Relaxed structures from a DFT study of SiH2(NEt2)2 adsorbed on bare Cu(111)

They can include metastable forms and reference structures, such as a clean host or a free molecule. Learned potentials proposed many of the starting structures, and made any amorphous part.

A slab (C8Cu108H22N2Si), relaxed in vdW-DF2 with the first 54 atoms held:
141
Lattice="13.7917 0 0 -6.8958 11.9439 0 0 0 31.629" pbc="T T F"
Cu 3.065 0 5.271
Cu 7.662 0 5.271
Cu 12.259 0 5.271
Cu 0.766 1.327 5.271
Cu 5.363 1.327 5.271
Cu 9.961 1.327 5.271
Cu -1.533 2.655 5.271
Cu 3.065 2.655 5.271
Cu 7.662 2.655 5.271
Cu 0.767 3.981 5.271
Cu 5.363 3.981 5.271
Cu 9.961 3.981 5.271
Cu -1.533 5.308 5.271
Cu 3.065 5.308 5.271
Cu 7.662 5.308 5.271
Cu -3.831 6.636 5.271
Cu 0.766 6.636 5.271
Cu 5.363 6.636 5.271
Cu -1.533 7.963 5.271
Cu 3.065 7.963 5.271
Cu 7.662 7.963 5.271
Cu -3.831 9.289 5.271
Cu 0.767 9.289 5.271
Cu 5.363 9.289 5.271
Cu -6.13 10.617 5.271
Cu -1.533 10.617 5.271
Cu 3.065 10.617 5.271
Cu 1.533 0 7.439
Cu 6.13 0 7.439
Cu 10.726 0 7.439
Cu -0.766 1.327 7.439
Cu 3.831 1.327 7.439
Cu 8.428 1.327 7.439
Cu 1.533 2.655 7.439
Cu 6.13 2.655 7.439
Cu 10.726 2.655 7.439
Cu -0.766 3.981 7.439
Cu 3.831 3.981 7.439
Cu 8.428 3.981 7.439
Cu -3.065 5.308 7.439
Cu 1.533 5.308 7.439
Cu 6.13 5.308 7.439
Cu -0.767 6.636 7.439
Cu 3.831 6.636 7.439
Cu 8.428 6.636 7.439
Cu -3.065 7.963 7.439
Cu 1.533 7.963 7.439
Cu 6.13 7.963 7.439
Cu -5.363 9.289 7.439
Cu -0.767 9.289 7.439
Cu 3.831 9.289 7.439
Cu -3.065 10.617 7.439
Cu 1.533 10.617 7.439
Cu 6.13 10.617 7.439
Cu 2.284 1.3 9.59
Cu 6.886 1.289 9.605
Cu 11.485 1.298 9.58
Cu -0.013 2.626 9.589
Cu 4.579 2.633 9.581
Cu 9.179 2.63 9.581
Cu 2.282 3.955 9.59
Cu 6.875 3.96 9.581
Cu 11.477 3.953 9.59
Cu -0.017 5.279 9.59
Cu 4.579 5.284 9.59
Cu 9.177 5.281 9.59
Cu -2.317 6.604 9.591
Cu 2.281 6.607 9.591
Cu 6.878 6.609 9.591
Cu -0.021 7.93 9.583
Cu 4.581 7.936 9.591
Cu 9.177 7.933 9.59
Cu -2.317 9.254 9.581
Cu 2.281 9.257 9.583
Cu 6.881 9.261 9.59
Cu -4.613 10.586 9.59
Cu -0.011 10.597 9.609
Cu 4.586 10.589 9.581
Cu -2.317 11.913 9.582
Cu 2.271 11.914 9.606
Cu 6.885 11.916 9.588
Cu 5.316 1.294 11.715
Cu 9.956 1.302 11.711
Cu 7.641 2.639 11.719
Cu 5.335 3.942 11.75
Cu 0.743 9.224 11.73
Cu -1.579 10.563 11.726
Cu 3.058 10.555 11.719
Cu -3.861 11.9 11.749
Cu 5.346 11.9 11.743
Cu 0.742 1.284 11.754
Cu 3.034 2.616 11.75
Cu 12.243 2.615 11.751
Cu 0.742 3.939 11.753
Cu 9.939 3.946 11.754
Cu -1.557 5.266 11.754
Cu 3.04 5.266 11.755
Cu 7.636 5.273 11.755
Cu 0.741 6.587 11.753
Cu 5.338 6.593 11.755
Cu 9.935 6.593 11.754
Cu -1.559 7.917 11.752
Cu 3.042 7.914 11.755
Cu 7.637 7.92 11.753
Cu -3.861 9.243 11.753
Cu 5.345 9.245 11.754
Cu 7.638 10.575 11.755
Cu 0.74 11.903 11.811
H 7.651 0.035 13.722
H 9.841 1.096 14.34
H 3.97 0.005 14.782
H 7.491 2.439 14.851
H 5.762 2.691 14.855
H 11.11 0.074 14.978
H 2.755 8.892 15.192
Si 0.632 11.674 15.206
C 10.203 0.623 15.262
H 3.747 1.684 15.29
H 4.305 9.735 15.281
C 6.598 2.346 15.479
H 0.025 10.351 15.46
C 3.903 0.664 15.652
N 2.279 11.613 15.733
N 6.429 0.915 15.828
H 11.343 2.374 15.858
C 3.458 9.378 15.873
H 3.021 0.379 16.232
C 10.566 1.727 16.275
H 6.941 4.303 16.351
C 5.172 0.548 16.523
H 9.695 2.343 16.509
H 3.832 8.629 16.577
C 2.769 10.534 16.629
C 6.746 3.284 16.694
H -1.624 11.461 16.871
H 10.944 1.303 17.208
H 1.922 10.14 17.196
H 7.573 2.965 17.332
H 5.837 3.305 17.298
H 5.057 1.166 17.42
H 3.459 10.962 17.365
